Relaxed structures from a DFT study of these cases:
- tricarbonyl(trimethylenemethane)ruthenium adsorbed on a full inhibitor layer of 3-hexyne (bound by hexyne → C6H9* + ½ H2; 3.3 per nm²) on bare Mo(110)
- the reaction Ru(tmm)(CO)3 → Ru(tmm)(CO)2* + CO* (Ru(tmm)(CO)3 = tricarbonyl(trimethylenemethane)ruthenium) at a full inhibitor layer of 3-hexyne (bound by hexyne → C6H9* + ½ H2; 3.3 per nm²) on bare Mo(110)
- the reaction Ru(tmm)(CO)3 → C7H5O3Ru* + H* (by C-H scission; Ru(tmm)(CO)3 = tricarbonyl(trimethylenemethane)ruthenium) at a full inhibitor layer of 3-hexyne (bound by hexyne → C6H9* + ½ H2; 3.3 per nm²) on bare Mo(110)
- tricarbonyl(trimethylenemethane)ruthenium adsorbed on a full inhibitor layer of 3-hexyne (bound by hexyne → C6H9* + ½ H2; 3.3 per nm²), less one molecule per cell, on bare Mo(110)
- the reaction Ru(tmm)(CO)3 → C7H5O3Ru* + H* (by C-H scission; Ru(tmm)(CO)3 = tricarbonyl(trimethylenemethane)ruthenium) at a full inhibitor layer of 3-hexyne (bound by hexyne → C6H9* + ½ H2; 3.3 per nm²), less one molecule per cell, on bare Mo(110)

They can include metastable forms and reference structures, such as a clean host or a free molecule. Learned potentials proposed many of the starting structures, and made any amorphous part.

A slab (C37H51Mo88O3Ru), relaxed in r2SCAN+rVV10 with the first 44 atoms held:
180
Lattice="12.9631 0 0 -6.1003 11.8623 0 0 0 30" pbc="T T F"
Mo 6.482 0 6
Mo 9.15 0.539 6
Mo 11.819 1.078 6
Mo 1.525 1.618 6
Mo 4.194 2.157 6
Mo 6.863 2.696 6
Mo 9.532 3.235 6
Mo -0.762 3.774 6
Mo 1.906 4.314 6
Mo 4.575 4.853 6
Mo 7.244 5.392 6
Mo -3.05 5.931 6
Mo -0.381 6.47 6
Mo 2.288 7.01 6
Mo 4.957 7.549 6
Mo 7.625 8.088 6
Mo -2.669 8.627 6
Mo 0 9.166 6
Mo 2.669 9.706 6
Mo 5.338 10.245 6
Mo -4.957 10.784 6
Mo -2.288 11.323 6
Mo 0 0 8.223
Mo 2.669 0.539 8.223
Mo 5.338 1.078 8.223
Mo 8.007 1.618 8.223
Mo 10.676 2.157 8.223
Mo 0.381 2.696 8.223
Mo 3.05 3.235 8.223
Mo 5.719 3.774 8.223
Mo 8.388 4.314 8.223
Mo -1.906 4.853 8.223
Mo 0.763 5.392 8.223
Mo 3.431 5.931 8.223
Mo 6.1 6.47 8.223
Mo 8.769 7.01 8.223
Mo -1.525 7.549 8.223
Mo 1.144 8.088 8.223
Mo 3.813 8.627 8.223
Mo 6.482 9.166 8.223
Mo -3.813 9.706 8.223
Mo -1.144 10.245 8.223
Mo 1.525 10.784 8.223
Mo 4.194 11.323 8.223
Mo 11.82 1.06 10.412
Mo 6.866 2.701 10.413
Mo 1.898 4.333 10.426
Mo -0.387 6.46 10.448
Mo 7.627 8.062 10.435
Mo -2.705 8.644 10.401
Mo 0.039 9.188 10.432
Mo 6.492 0.01 10.463
Mo 9.142 0.513 10.452
Mo 1.516 1.62 10.486
Mo 4.186 2.164 10.452
Mo 9.531 3.227 10.467
Mo -0.746 3.762 10.467
Mo 4.564 4.856 10.474
Mo 7.237 5.407 10.469
Mo 9.913 5.925 10.476
Mo 2.27 7.009 10.466
Mo 4.95 7.547 10.486
Mo 2.684 9.703 10.468
Mo 5.354 10.249 10.488
Mo -4.959 10.788 10.495
Mo -2.284 11.358 10.452
Mo -1.532 7.689 12.489
Mo -3.853 9.679 12.535
Mo -1.225 10.183 12.549
Mo 10.71 2.144 12.61
Mo 0.378 2.692 12.588
Mo 5.732 3.755 12.61
Mo 8.394 4.255 12.631
Mo 1.224 8.126 12.646
Mo 6.494 9.106 12.636
Mo 4.222 11.29 12.64
Mo 0.081 0.016 12.74
Mo 2.789 0.504 12.73
Mo 5.402 1.144 12.65
Mo 8.047 1.587 12.654
Mo 3.033 3.202 12.661
Mo 0.653 5.492 12.699
Mo 3.466 5.922 12.656
Mo 6.125 6.434 12.658
Mo 8.819 6.966 12.684
Mo 3.793 8.639 12.664
Mo -1.959 4.806 12.775
Mo 1.416 10.781 12.816
C -0.94 6.321 14.041
C 9.069 2.718 14.126
C -2.368 6.516 14.099
C -0.266 11.444 14.149
C 4.066 4.351 14.157
C 5.114 5.303 14.228
C 4.871 9.679 14.221
C 5.737 10.798 14.158
C -1.671 11.679 14.159
C 10.128 3.624 14.327
C 0.377 6.645 14.594
H 0.555 7.766 14.558
C 8.292 1.798 14.905
C 3.489 3.245 14.88
H 8.685 7.172 14.887
C 0.744 10.84 14.976
C 6.727 11.389 15
H 2.584 0.285 15.159
H 4.242 2.548 15.234
H 6.526 3.001 15.181
H 1.469 3.858 15.281
C -3.292 6.778 15.262
H 1.509 11.532 15.317
H 12.6 0.515 15.387
H 8.884 1.018 15.387
H 6.212 6.733 15.391
H 3.592 8.424 15.408
C -2.554 11.644 15.389
H -0.563 2.603 15.548
C 5.759 5.739 15.538
H 7.966 9.669 15.455
C 4.411 9.142 15.57
H -2.834 10.603 15.562
C 7.148 2.303 15.748
H 6.605 5.074 15.74
H -0.413 9.16 15.686
C 2.275 3.307 15.766
C 10.599 3.765 15.774
H 9.392 5.844 15.751
H -2.498 8.71 15.784
H -1.824 4.701 15.919
H 1.909 2.296 15.97
C 0.793 6.225 15.99
H 5.225 8.56 16.015
C 0.443 9.765 15.986
C 7.467 10.499 15.969
H 6.509 1.483 16.083
H 11.003 1.651 16.055
H 1.878 6.158 16.082
H 1.3 9.101 16.121
H 3.141 10.804 16.097
C 11.507 2.613 16.18
H 0.374 5.251 16.242
C -2.769 7.777 16.28
H 9.722 3.783 16.432
C 3.953 10.225 16.539
H -4.749 11.049 16.541
H 7.502 2.828 16.646
H 3.959 6.391 16.564
C 4.091 0.349 16.696
H 4.253 1.423 16.662
H 2.478 3.79 16.734
C 4.835 5.767 16.75
H 0.433 6.943 16.737
H 6.777 10.056 16.699
H -1.874 7.383 16.768
H 4.763 10.918 16.771
H 4.489 4.761 16.991
H -3.517 7.988 17.046
H 0.219 10.188 16.975
H -1.064 11.737 16.958
H -1.135 2.706 17.222
H 3.382 0.153 17.504
H 3.593 9.789 17.474
H 5.359 6.168 17.621
H 9.449 1.718 17.795
H 8.038 0.599 18.152
O 8.405 5.364 18.243
C 8.767 1.307 18.529
C 8.211 4.42 18.863
O 4.971 2.518 19.042
C 6.059 2.652 19.369
H 10.725 2.726 19.648
C 9.183 1.22 19.891
Ru 7.885 2.851 19.908
C 10.013 2.295 20.341
H 7.429 0.091 20.486
C 8.164 0.817 20.81
H 10.276 2.348 21.39
C 7.537 3.767 21.549
H 8.379 0.837 21.871
O 7.347 4.287 22.551

A slab (C37H51Mo88O3Ru), relaxed in r2SCAN+rVV10 with the first 44 atoms held:
180
Lattice="12.9631 0 0 -6.1003 11.8623 0 0 0 30" pbc="T T F"
Mo 6.482 0 6
Mo 9.15 0.539 6
Mo 11.819 1.078 6
Mo 1.525 1.618 6
Mo 4.194 2.157 6
Mo 6.863 2.696 6
Mo 9.532 3.235 6
Mo -0.762 3.774 6
Mo 1.906 4.314 6
Mo 4.575 4.853 6
Mo 7.244 5.392 6
Mo -3.05 5.931 6
Mo -0.381 6.47 6
Mo 2.288 7.01 6
Mo 4.957 7.549 6
Mo 7.625 8.088 6
Mo -2.669 8.627 6
Mo 0 9.166 6
Mo 2.669 9.706 6
Mo 5.338 10.245 6
Mo -4.957 10.784 6
Mo -2.288 11.323 6
Mo 0 0 8.223
Mo 2.669 0.539 8.223
Mo 5.338 1.078 8.223
Mo 8.007 1.618 8.223
Mo 10.676 2.157 8.223
Mo 0.381 2.696 8.223
Mo 3.05 3.235 8.223
Mo 5.719 3.774 8.223
Mo 8.388 4.314 8.223
Mo -1.906 4.853 8.223
Mo 0.763 5.392 8.223
Mo 3.431 5.931 8.223
Mo 6.1 6.47 8.223
Mo 8.769 7.01 8.223
Mo -1.525 7.549 8.223
Mo 1.144 8.088 8.223
Mo 3.813 8.627 8.223
Mo 6.482 9.166 8.223
Mo -3.813 9.706 8.223
Mo -1.144 10.245 8.223
Mo 1.525 10.784 8.223
Mo 4.194 11.323 8.223
Mo 11.82 1.06 10.412
Mo 6.866 2.702 10.413
Mo 1.898 4.332 10.425
Mo -0.387 6.46 10.447
Mo 7.627 8.062 10.435
Mo -2.705 8.644 10.4
Mo 0.04 9.188 10.431
Mo 6.492 0.011 10.463
Mo 9.142 0.514 10.452
Mo 1.516 1.62 10.486
Mo 4.186 2.164 10.452
Mo 9.532 3.227 10.467
Mo -0.746 3.762 10.467
Mo 4.564 4.856 10.474
Mo 7.237 5.408 10.469
Mo 9.912 5.925 10.475
Mo 2.27 7.009 10.466
Mo 4.951 7.547 10.485
Mo 2.684 9.704 10.467
Mo 5.353 10.249 10.488
Mo -4.959 10.787 10.494
Mo -2.284 11.358 10.451
Mo -1.532 7.689 12.485
Mo -3.853 9.68 12.534
Mo -1.225 10.183 12.546
Mo 5.401 1.143 12.65
Mo 10.709 2.146 12.612
Mo 0.378 2.693 12.588
Mo 5.732 3.756 12.611
Mo 8.392 4.257 12.631
Mo 1.223 8.127 12.645
Mo 6.493 9.107 12.636
Mo 4.219 11.291 12.639
Mo 0.079 0.016 12.739
Mo 2.786 0.504 12.729
Mo 8.048 1.587 12.654
Mo 3.032 3.202 12.66
Mo 0.652 5.492 12.699
Mo 3.466 5.922 12.655
Mo 6.123 6.435 12.657
Mo 8.818 6.967 12.683
Mo 3.793 8.639 12.663
Mo -1.96 4.806 12.776
Mo 1.416 10.782 12.814
C -0.941 6.322 14.038
C 9.065 2.721 14.128
C -2.368 6.518 14.095
C -0.266 11.443 14.148
C 4.065 4.351 14.157
C 5.111 5.304 14.229
C 4.869 9.679 14.221
C 5.734 10.798 14.156
C -1.672 11.674 14.154
C 10.124 3.627 14.329
C 0.376 6.648 14.592
H 0.55 7.77 14.558
C 8.289 1.799 14.906
C 3.486 3.244 14.879
H 8.685 7.182 14.879
C 0.745 10.842 14.974
C 6.718 11.4 15
H 2.58 0.296 15.142
H 4.237 2.546 15.234
H 6.518 2.996 15.179
H 1.467 3.861 15.282
C -3.293 6.787 15.256
H 1.51 11.535 15.311
H 12.579 0.525 15.383
H 8.883 1.022 15.392
H 6.203 6.734 15.398
H 3.595 8.421 15.41
C -2.564 11.644 15.377
C 5.756 5.737 15.54
H 7.961 9.687 15.468
H -2.858 10.606 15.547
H -0.579 2.6 15.575
C 4.411 9.144 15.57
C 7.143 2.302 15.747
H 6.606 5.075 15.736
H 9.389 5.856 15.748
H -0.413 9.167 15.698
C 2.271 3.307 15.765
C 10.588 3.775 15.778
H -2.486 8.716 15.766
H -1.83 4.709 15.919
H 1.903 2.296 15.966
C 0.793 6.228 15.988
H 5.228 8.567 16.018
C 0.449 9.768 15.988
C 7.46 10.52 15.976
H 6.507 1.479 16.084
H 10.977 1.662 16.085
H 1.879 6.162 16.078
H 1.304 9.1 16.115
H 3.132 10.799 16.095
C 11.486 2.622 16.2
H 0.375 5.254 16.241
C -2.768 7.79 16.269
H 9.707 3.805 16.43
C 3.947 10.227 16.537
H -4.76 11.076 16.544
H 4.285 1.407 16.644
H 7.493 2.83 16.644
H 3.966 6.39 16.584
C 4.078 0.341 16.689
H 2.475 3.785 16.735
H 0.434 6.946 16.735
H 6.771 10.08 16.708
C 4.835 5.752 16.754
H -1.88 7.392 16.766
H 4.754 10.924 16.768
H 4.477 4.746 16.975
H -3.519 8.014 17.029
H 0.238 10.194 16.978
H -1.102 11.694 16.972
H -1.162 2.725 17.244
H 3.347 0.184 17.486
H 3.591 9.79 17.473
H 5.366 6.127 17.633
H 9.428 1.835 17.908
H 8.008 0.719 18.243
O 8.351 5.488 18.156
C 8.712 1.45 18.624
C 8.125 4.568 18.801
O 4.88 2.647 18.921
C 5.955 2.806 19.281
H 10.603 2.933 19.777
Ru 7.754 3.043 19.892
C 9.061 1.424 20.009
C 9.861 2.525 20.452
H 7.287 0.306 20.564
C 8.001 1.052 20.893
H 10.07 2.626 21.509
C 7.321 4.027 21.473
H 8.162 1.119 21.961
O 7.08 4.588 22.44

A slab (C37H51Mo88O3Ru), relaxed in r2SCAN+rVV10 with the first 44 atoms held:
180
Lattice="12.9631 0 0 -6.1003 11.8623 0 0 0 30" pbc="T T F"
Mo 6.482 0 6
Mo 9.15 0.539 6
Mo 11.819 1.078 6
Mo 1.525 1.618 6
Mo 4.194 2.157 6
Mo 6.863 2.696 6
Mo 9.532 3.235 6
Mo -0.762 3.774 6
Mo 1.906 4.314 6
Mo 4.575 4.853 6
Mo 7.244 5.392 6
Mo -3.05 5.931 6
Mo -0.381 6.47 6
Mo 2.288 7.01 6
Mo 4.957 7.549 6
Mo 7.625 8.088 6
Mo -2.669 8.627 6
Mo 0 9.166 6
Mo 2.669 9.706 6
Mo 5.338 10.245 6
Mo -4.957 10.784 6
Mo -2.288 11.323 6
Mo 0 0 8.223
Mo 2.669 0.539 8.223
Mo 5.338 1.078 8.223
Mo 8.007 1.618 8.223
Mo 10.676 2.157 8.223
Mo 0.381 2.696 8.223
Mo 3.05 3.235 8.223
Mo 5.719 3.774 8.223
Mo 8.388 4.314 8.223
Mo -1.906 4.853 8.223
Mo 0.763 5.392 8.223
Mo 3.431 5.931 8.223
Mo 6.1 6.47 8.223
Mo 8.769 7.01 8.223
Mo -1.525 7.549 8.223
Mo 1.144 8.088 8.223
Mo 3.813 8.627 8.223
Mo 6.482 9.166 8.223
Mo -3.813 9.706 8.223
Mo -1.144 10.245 8.223
Mo 1.525 10.784 8.223
Mo 4.194 11.323 8.223
Mo 9.109 0.524 10.429
Mo 11.817 1.065 10.411
Mo 4.188 2.172 10.447
Mo 6.852 2.705 10.407
Mo 1.918 4.34 10.411
Mo -0.361 6.458 10.437
Mo 7.644 8.08 10.442
Mo -2.71 8.601 10.415
Mo 0.025 9.191 10.426
Mo 5.321 10.275 10.443
Mo 6.466 0.01 10.47
Mo 1.524 1.62 10.466
Mo 9.538 3.209 10.475
Mo -0.732 3.759 10.475
Mo 4.58 4.873 10.479
Mo 7.258 5.411 10.489
Mo -3.001 5.87 10.455
Mo 2.296 7.029 10.456
Mo 4.98 7.576 10.515
Mo 2.67 9.712 10.46
Mo -4.977 10.772 10.525
Mo -2.318 11.334 10.46
Mo -1.459 7.655 12.513
Mo -1.298 10.165 12.535
Mo 10.68 2.132 12.606
Mo 0.4 2.726 12.573
Mo 3.041 3.22 12.625
Mo 5.753 3.77 12.628
Mo 8.415 4.171 12.637
Mo 1.236 8.132 12.629
Mo -3.908 9.618 12.639
Mo 4.122 11.315 12.605
Mo 0.034 0.105 12.677
Mo 2.746 0.516 12.716
Mo 5.363 1.155 12.653
Mo 7.998 1.586 12.673
Mo 0.724 5.493 12.659
Mo 3.522 5.961 12.656
Mo 6.218 6.493 12.708
Mo 9.111 6.677 12.695
Mo 3.769 8.691 12.698
Mo 6.299 9.298 12.722
Mo 1.356 10.798 12.821
Mo -1.894 4.749 12.889
C 7.708 7.903 13.524
C 4.061 4.376 14.125
C -0.775 6.274 14.079
C -0.356 11.466 14.13
C -1.771 11.652 14.128
C 9.079 2.645 14.168
C 5.119 5.324 14.247
C 5.539 11.06 14.181
C -2.161 6.576 14.274
O 7.801 9.005 14.281
C 4.805 9.84 14.298
C 10.159 3.513 14.387
C 0.568 6.66 14.538
H 0.653 7.794 14.528
C 3.487 3.242 14.819
C 8.246 1.736 14.909
H 12.299 1.006 15.04
C 0.602 10.832 14.981
C 6.464 11.815 14.957
H 2.457 0.164 15.106
H 4.257 2.561 15.17
H 1.419 3.736 15.215
H 6.646 3.122 15.295
H 8.796 0.906 15.352
H 1.349 11.501 15.397
C -2.654 11.591 15.361
H -3.128 8.031 15.503
H -0.624 9.144 15.488
C 5.681 5.7 15.624
C -2.777 6.997 15.609
H 3.884 8.371 15.582
H -2.876 10.538 15.572
C 2.254 3.217 15.689
H 6.72 5.358 15.662
H 2.269 6.056 15.726
H 5.737 6.792 15.692
C 4.479 9.291 15.677
H 1.944 2.182 15.848
C 7.156 2.293 15.792
C 10.626 3.752 15.818
H -1.329 4.172 15.776
C 1.199 6.235 15.849
H 9.273 6.411 15.764
C 0.185 9.736 15.922
H 6.411 1.533 16.035
H -5.214 10.385 15.97
H 2.82 10.587 16.062
H 9.986 4.527 16.245
H 0.741 5.323 16.224
H 5.428 8.982 16.159
H 1.02 9.07 16.15
C -5.797 11.279 16.177
H 11.101 1.681 16.326
H 4.127 1.448 16.539
H 0.964 0.169 16.612
C 3.955 0.381 16.644
H 1.07 6.999 16.623
C 3.742 10.29 16.555
H 7.557 2.681 16.741
H 2.422 3.671 16.676
H 4.335 11.191 16.72
C 10.626 2.557 16.77
H 4.93 4.063 16.843
C 4.925 5.154 16.829
H 3.887 5.487 16.837
H -1.083 7.634 16.814
C -1.894 6.91 16.851
H -0.174 10.128 16.882
H -1.456 5.923 16.98
H 6.442 11.022 16.962
H -1.211 11.785 16.965
H 9.619 2.271 17.07
H 3.226 0.234 17.442
H 3.481 9.861 17.525
H 11.18 2.817 17.675
H 5.394 5.505 17.748
H -2.487 7.13 17.74
O 8.108 5.616 18.017
C 7.7 6.692 18.09
C -4.221 9.25 18.3
O -3.176 9.734 18.319
Ru 7.065 8.416 18.488
H 4.229 8.174 18.762
H 5.187 10.521 19.013
C 5.068 7.828 19.356
C 5.99 10.077 19.591
H 5.014 6.804 19.702
C 5.831 8.764 20.108
H 6.653 10.765 20.099
C 7.073 8.2 20.601
H 7.078 7.169 20.935
H 7.776 8.854 21.103

A slab (C37H51Mo88O3Ru), relaxed in r2SCAN+rVV10 with the first 44 atoms held:
180
Lattice="12.9631 0 0 -6.1003 11.8623 0 0 0 30" pbc="T T F"
Mo 6.482 0 6
Mo 9.15 0.539 6
Mo 11.819 1.078 6
Mo 1.525 1.618 6
Mo 4.194 2.157 6
Mo 6.863 2.696 6
Mo 9.532 3.235 6
Mo -0.762 3.774 6
Mo 1.906 4.314 6
Mo 4.575 4.853 6
Mo 7.244 5.392 6
Mo -3.05 5.931 6
Mo -0.381 6.47 6
Mo 2.288 7.01 6
Mo 4.957 7.549 6
Mo 7.625 8.088 6
Mo -2.669 8.627 6
Mo 0 9.166 6
Mo 2.669 9.706 6
Mo 5.338 10.245 6
Mo -4.957 10.784 6
Mo -2.288 11.323 6
Mo 0 0 8.223
Mo 2.669 0.539 8.223
Mo 5.338 1.078 8.223
Mo 8.007 1.618 8.223
Mo 10.676 2.157 8.223
Mo 0.381 2.696 8.223
Mo 3.05 3.235 8.223
Mo 5.719 3.774 8.223
Mo 8.388 4.314 8.223
Mo -1.906 4.853 8.223
Mo 0.763 5.392 8.223
Mo 3.431 5.931 8.223
Mo 6.1 6.47 8.223
Mo 8.769 7.01 8.223
Mo -1.525 7.549 8.223
Mo 1.144 8.088 8.223
Mo 3.813 8.627 8.223
Mo 6.482 9.166 8.223
Mo -3.813 9.706 8.223
Mo -1.144 10.245 8.223
Mo 1.525 10.784 8.223
Mo 4.194 11.323 8.223
Mo 9.11 0.528 10.424
Mo 11.822 1.066 10.416
Mo 6.852 2.706 10.408
Mo 1.918 4.338 10.417
Mo -3.003 5.871 10.449
Mo -0.361 6.457 10.438
Mo 7.641 8.08 10.439
Mo -2.71 8.603 10.411
Mo 0.024 9.189 10.423
Mo 5.32 10.276 10.438
Mo 6.466 0.01 10.466
Mo 1.528 1.62 10.475
Mo 4.187 2.173 10.452
Mo 9.54 3.209 10.477
Mo -0.728 3.762 10.477
Mo 4.577 4.871 10.48
Mo 7.257 5.408 10.486
Mo 2.291 7.024 10.457
Mo 4.977 7.575 10.512
Mo 2.668 9.709 10.457
Mo -4.976 10.772 10.523
Mo -2.316 11.335 10.461
Mo -1.463 7.66 12.511
Mo -1.296 10.17 12.535
Mo 10.696 2.14 12.607
Mo 0.401 2.733 12.587
Mo 3.048 3.221 12.649
Mo 5.759 3.766 12.629
Mo 8.418 4.167 12.64
Mo 1.23 8.128 12.631
Mo -3.907 9.62 12.631
Mo 4.114 11.314 12.59
Mo 0.024 0.109 12.691
Mo 2.749 0.518 12.724
Mo 5.371 1.156 12.654
Mo 8.006 1.578 12.67
Mo 0.723 5.491 12.674
Mo 3.523 5.951 12.658
Mo 6.221 6.49 12.697
Mo 9.107 6.681 12.68
Mo 3.761 8.676 12.688
Mo 6.292 9.305 12.715
Mo 1.363 10.792 12.804
Mo -1.895 4.765 12.878
C 7.703 7.907 13.497
C 9.109 2.617 14.148
C 4.086 4.387 14.142
C -0.798 6.291 14.084
C -0.33 11.469 14.134
C -1.744 11.648 14.132
C 5.146 5.333 14.245
C 5.538 11.013 14.158
C -2.184 6.597 14.27
O 7.79 8.996 14.271
C 4.759 9.829 14.274
C 10.121 3.567 14.369
H 0.658 7.784 14.544
C 0.546 6.652 14.556
C 3.53 3.252 14.847
C 8.31 1.703 14.917
C 0.634 10.823 14.967
C 6.414 11.816 14.957
H 2.489 0.218 15.077
H 12.12 0.946 15.139
H 4.31 2.58 15.194
H 8.879 0.863 15.318
H 1.467 3.738 15.26
H 1.42 11.469 15.34
C -2.643 11.604 15.35
H 6.758 3.104 15.44
H -3.285 7.983 15.464
H 3.793 8.373 15.536
H -0.609 9.168 15.525
H -2.908 10.559 15.549
H 6.77 5.35 15.633
C 5.743 5.731 15.603
H 5.844 6.821 15.629
C -2.845 6.99 15.596
C 4.436 9.26 15.645
C 2.311 3.237 15.734
C 10.463 3.854 15.825
H 2.203 6.057 15.814
H 9.261 6.325 15.756
H 2.011 2.203 15.922
C 7.262 2.232 15.865
H -1.833 4.705 15.87
C 1.125 6.217 15.887
C 0.229 9.742 15.927
H -5.14 10.42 15.85
H 6.505 1.475 16.083
H 5.377 8.895 16.077
H 1.055 9.057 16.128
C -5.725 11.295 16.099
H -0.829 2.543 16.227
H 0.665 5.288 16.219
H 2.808 10.553 16.216
H 9.535 4.145 16.333
H 1.019 0.217 16.488
H 4.277 1.4 16.527
H 10.557 1.784 16.519
C 3.959 0.368 16.649
C 11.12 2.717 16.595
C 3.781 10.252 16.595
H 2.49 3.715 16.707
H 0.942 6.963 16.666
H 4.389 11.15 16.711
H 7.706 2.533 16.824
C 4.995 5.264 16.845
H -1.237 7.802 16.825
H 4.949 4.175 16.897
H 3.972 5.645 16.864
C -1.994 7.022 16.866
H -0.079 10.149 16.898
H 6.5 10.982 16.916
H -1.301 11.665 17.047
H -1.487 6.081 17.068
H 3.165 0.349 17.399
H 3.643 9.809 17.584
H 11.194 2.986 17.652
H 5.501 5.631 17.738
H -2.638 7.243 17.718
H 0.458 1.726 18.564
H 11.096 0.811 18.693
O -3.027 9.663 18.666
C -4.108 10.061 18.652
C 6.255 9.064 18.787
Ru 7.102 10.743 18.773
O 5.725 8.045 18.89
C 0.745 1.008 19.327
C 11.449 0.119 19.449
H 1.726 1.142 19.765
H 4.589 11.418 19.976
C 12.689 0.379 20.099
C 7.067 11.129 20.889
H -4.914 11.201 21.341
H 6.344 10.536 21.436

A slab (C30H45Mo88), relaxed in r2SCAN+rVV10 with the first 44 atoms held:
163
Lattice="12.9631 0 0 -6.1003 11.8623 0 0 0 25" pbc="T T F"
Mo 6.482 0 6
Mo 9.15 0.539 6
Mo 11.819 1.078 6
Mo 1.525 1.618 6
Mo 4.194 2.157 6
Mo 6.863 2.696 6
Mo 9.532 3.235 6
Mo -0.762 3.774 6
Mo 1.906 4.314 6
Mo 4.575 4.853 6
Mo 7.244 5.392 6
Mo -3.05 5.931 6
Mo -0.381 6.47 6
Mo 2.288 7.01 6
Mo 4.957 7.549 6
Mo 7.625 8.088 6
Mo -2.669 8.627 6
Mo 0 9.166 6
Mo 2.669 9.706 6
Mo 5.338 10.245 6
Mo -4.957 10.784 6
Mo -2.288 11.323 6
Mo 0 0 8.223
Mo 2.669 0.539 8.223
Mo 5.338 1.078 8.223
Mo 8.007 1.618 8.223
Mo 10.676 2.157 8.223
Mo 0.381 2.696 8.223
Mo 3.05 3.235 8.223
Mo 5.719 3.774 8.223
Mo 8.388 4.314 8.223
Mo -1.906 4.853 8.223
Mo 0.763 5.392 8.223
Mo 3.431 5.931 8.223
Mo 6.1 6.47 8.223
Mo 8.769 7.01 8.223
Mo -1.525 7.549 8.223
Mo 1.144 8.088 8.223
Mo 3.813 8.627 8.223
Mo 6.482 9.166 8.223
Mo -3.813 9.706 8.223
Mo -1.144 10.245 8.223
Mo 1.525 10.784 8.223
Mo 4.194 11.323 8.223
Mo 11.821 1.061 10.412
Mo 6.865 2.702 10.415
Mo 1.898 4.332 10.424
Mo -0.387 6.46 10.447
Mo 7.626 8.062 10.434
Mo -2.705 8.644 10.399
Mo 0.038 9.189 10.432
Mo 6.492 0.011 10.464
Mo 9.142 0.515 10.453
Mo 1.517 1.621 10.485
Mo 4.187 2.165 10.453
Mo 9.531 3.228 10.47
Mo -0.747 3.763 10.467
Mo 4.563 4.856 10.473
Mo 7.237 5.406 10.471
Mo 9.912 5.924 10.477
Mo 2.269 7.01 10.464
Mo 4.95 7.547 10.485
Mo 2.684 9.704 10.468
Mo 5.354 10.249 10.487
Mo -4.958 10.787 10.494
Mo -2.285 11.358 10.453
Mo -1.53 7.69 12.487
Mo -3.853 9.679 12.535
Mo 10.714 2.146 12.611
Mo 0.38 2.693 12.59
Mo 5.733 3.753 12.615
Mo 8.394 4.247 12.64
Mo 1.223 8.127 12.645
Mo 6.496 9.106 12.634
Mo -1.227 10.184 12.55
Mo 4.222 11.29 12.637
Mo 0.082 0.018 12.74
Mo 2.79 0.504 12.729
Mo 5.403 1.147 12.653
Mo 8.047 1.589 12.662
Mo 3.033 3.2 12.658
Mo 0.651 5.492 12.697
Mo 3.465 5.921 12.652
Mo 6.126 6.432 12.657
Mo 8.818 6.965 12.682
Mo 3.794 8.639 12.662
Mo -1.963 4.807 12.78
Mo 1.416 10.781 12.813
C -0.94 6.324 14.038
C 9.091 2.698 14.134
C -2.367 6.522 14.098
C 4.058 4.354 14.155
C 5.107 5.304 14.226
C 4.872 9.68 14.216
C 5.737 10.799 14.154
C -0.264 11.444 14.15
C -1.669 11.683 14.163
C 10.13 3.626 14.334
C 0.377 6.641 14.593
H 0.562 7.761 14.56
C 8.333 1.76 14.912
C 3.486 3.245 14.877
H 8.684 7.174 14.886
C 0.741 10.828 14.971
C 6.717 11.405 14.999
H 2.594 0.302 15.172
H 4.243 2.553 15.234
H 8.94 0.965 15.348
H 6.649 3.032 15.345
H 1.456 3.839 15.263
C -3.289 6.794 15.262
H 1.518 11.507 15.308
H 12.567 0.526 15.387
H 6.207 6.733 15.385
H 3.6 8.414 15.394
C -2.547 11.656 15.398
C 5.737 5.749 15.54
H -4.988 9.702 15.46
H -0.599 2.568 15.607
C 4.416 9.135 15.56
H -2.831 10.618 15.575
H -2.501 8.737 15.742
H -0.417 9.146 15.672
C 7.23 2.24 15.823
C 2.264 3.298 15.755
C 10.593 3.783 15.783
H 6.569 5.074 15.767
H 9.407 5.864 15.765
H -1.808 4.709 15.908
H 1.906 2.285 15.959
C 0.79 6.215 15.987
H 5.233 8.554 16.001
C 0.435 9.753 15.98
C 7.465 10.526 15.972
H 6.544 1.43 16.076
H 10.937 1.671 16.144
H 1.875 6.14 16.08
H 1.293 9.092 16.119
H 3.129 10.776 16.109
C 11.468 2.622 16.232
H 0.365 5.243 16.235
C -2.766 7.814 16.259
H 9.711 3.839 16.433
H 3.928 6.443 16.517
C 3.952 10.206 16.538
H -4.761 11.087 16.545
C 4.109 0.356 16.705
H 4.264 1.432 16.678
H 2.453 3.787 16.722
C 4.79 5.81 16.731
H 0.435 6.932 16.737
H 6.778 10.076 16.701
H 7.631 2.636 16.768
H -1.87 7.435 16.754
H 4.757 10.908 16.766
H 4.423 4.813 16.979
H -3.514 8.044 17.021
H 0.204 10.176 16.966
H -1.041 11.748 16.952
H -1.182 2.747 17.272
H 3.408 0.144 17.516
H 3.608 9.759 17.474
H 5.3 6.215 17.609
